Relaxed structures: P42/mnm ZnF2(101) on Pmn21 Te2SO7(110)

2 cells of ZnF2(101) on 1 of Te2SO7(110), with [010] along [001]; the film is strained by −0.4% and −1.8% in the plane and +1.3% along its normal. The learned potential PET-MAD placed the film on the substrate, for up to three pairs of terminations. DFT then relaxed up to 6 Å on each side of the interface, with the rest of the substrate held and the rest of the film rigid, and the same atoms of each slab alone.

The slab of Pmn21 Te2SO7(110) alone (56 O, 8 S and 16 Te atoms), relaxed in r2SCAN+rVV10:
80
Lattice="4.5979 0 0 0 11.2205 0 0 0 34.56" pbc="T T F"
O 1.912 3.857 6.574
O 0.284 1.236 6.945
O 3.414 10.547 7.217
Te 0.36 3.751 7.445
S 4.249 0.351 7.899
O 0.481 5.649 8.079
O 3.874 8 8.282
Te 2.208 8.932 8.314
O 0.661 10.861 8.731
O 3.387 1.166 8.817
O 1.041 3.089 9.337
O 2.998 4.512 9.455
Te 4.505 6.619 9.612
O 1.581 7.547 9.611
O 2.766 9.852 9.903
S 1.919 3.96 10.258
Te 2.274 0.39 10.591
O 1.073 5.04 10.831
O 2.37 3.078 11.33
O 3.996 0.442 11.41
O 0.136 8.003 12.21
O 1.703 10.613 12.272
O 3.401 6.071 12.695
Te 4.58 10.686 13.073
S 4.237 7.157 13.288
O 0.418 1.233 13.687
Te 2.282 4.467 13.849
O 4.002 3.671 13.968
O 0.722 6.542 14.071
O 3.401 7.989 14.203
O 1.102 9.945 14.905
O 3.021 0.173 15.037
O 1.703 3.043 15.14
Te 4.58 2.248 15.259
O 2.716 5.481 15.421
S 1.938 10.778 15.82
Te 2.282 7.249 16.034
O 1.102 0.644 16.412
O 4.002 7.322 16.835
O 2.435 9.931 16.898
O 0.136 3.722 17.66
O 1.703 6.332 17.723
O 3.401 1.79 18.146
Te 4.58 6.405 18.524
S 4.237 2.876 18.738
O 0.418 8.172 19.138
Te 2.282 0.186 19.299
O 4.002 10.611 19.418
O 0.722 2.261 19.521
O 3.401 3.709 19.653
O 1.102 5.665 20.355
O 3.021 7.112 20.487
O 1.703 9.983 20.59
Te 4.58 9.187 20.709
O 2.716 1.201 20.871
S 1.938 6.497 21.27
Te 2.282 2.968 21.485
O 1.102 7.583 21.863
O 4.002 3.041 22.286
O 2.435 5.651 22.348
O 1.694 1.999 23.144
O 0.087 10.593 23.238
O 3.386 8.628 23.723
Te 4.576 2.063 23.958
S 4.232 9.706 24.303
O 0.46 3.814 24.639
O 3.899 6.115 24.945
Te 2.227 7.039 24.935
O 0.71 9.144 25.11
O 3.351 10.567 25.229
O 1.107 1.279 25.729
O 2.969 2.823 25.815
Te 4.528 4.732 26.227
O 1.598 5.655 26.253
O 2.779 8.015 26.466
S 1.966 2.096 26.649
Te 2.654 9.898 27.101
O 1.125 3.118 27.333
O 2.602 1.208 27.603
O 4.193 9.805 27.98

The strained slab of P42/mnm ZnF2(101) alone (56 F and 28 Zn atoms), relaxed in r2SCAN+rVV10:
84
Lattice="4.5979 0 0 0 11.2205 0 0 0 30.72" pbc="T T F"
F 0.606 2.723 6.691
F 1.083 5.529 6.689
F 0.604 8.332 6.689
F 1.085 11.138 6.691
Zn 1.852 1.481 7.501
Zn 4.437 4.286 7.503
Zn 1.851 7.092 7.5
Zn 4.438 9.896 7.501
F 3.381 0.338 8.201
F 2.91 3.142 8.203
F 3.379 5.949 8.201
F 2.909 8.753 8.202
F 1.077 7.249 9.349
F 0.612 10.057 9.349
F 1.078 1.639 9.351
F 0.61 4.444 9.351
Zn 4.259 0.457 10.079
Zn 2.026 3.261 10.079
Zn 4.257 6.068 10.079
Zn 2.026 8.871 10.078
F 3.367 2.059 10.901
F 2.917 4.866 10.901
F 3.366 7.67 10.901
F 2.918 10.475 10.9
F 0.63 0.554 11.904
F 1.054 3.36 11.904
F 0.63 6.164 11.904
F 1.054 8.97 11.904
Zn 4.291 2.157 12.722
Zn 1.991 4.961 12.722
Zn 4.291 7.767 12.722
Zn 1.991 10.572 12.722
F 2.931 0.952 13.541
F 3.353 3.759 13.542
F 2.931 6.562 13.541
F 3.353 9.369 13.542
F 0.63 2.288 14.541
F 1.054 5.093 14.54
F 0.63 7.898 14.541
F 1.054 10.704 14.54
Zn 1.991 1.085 15.359
Zn 4.291 3.891 15.359
Zn 1.991 6.695 15.359
Zn 4.291 9.501 15.359
F 2.931 2.686 16.178
F 3.353 5.493 16.179
F 2.931 8.296 16.178
F 3.353 11.103 16.179
F 1.054 1.217 17.177
F 0.63 4.022 17.178
F 1.054 6.827 17.177
F 0.63 9.632 17.178
Zn 4.291 0.014 17.996
Zn 1.991 2.819 17.996
Zn 4.291 5.625 17.996
Zn 1.991 8.429 17.996
F 3.353 1.616 18.816
F 2.931 4.42 18.815
F 3.353 7.227 18.816
F 2.931 10.03 18.815
F 0.62 0.111 19.817
F 1.068 2.916 19.818
F 0.62 5.721 19.817
F 1.068 8.527 19.818
Zn 4.325 1.714 20.641
Zn 1.961 4.519 20.641
Zn 4.325 7.324 20.641
Zn 1.961 10.129 20.641
F 2.91 0.53 21.371
F 3.377 3.335 21.371
F 2.91 6.141 21.371
F 3.377 8.945 21.371
F 0.61 1.833 22.517
F 1.079 4.638 22.518
F 0.61 7.444 22.517
F 1.079 10.248 22.518
Zn 2.139 0.69 23.218
Zn 4.15 3.494 23.221
Zn 2.139 6.3 23.218
Zn 4.15 9.104 23.221
F 2.904 2.252 24.029
F 3.383 5.057 24.031
F 2.904 7.863 24.029
F 3.383 10.667 24.031
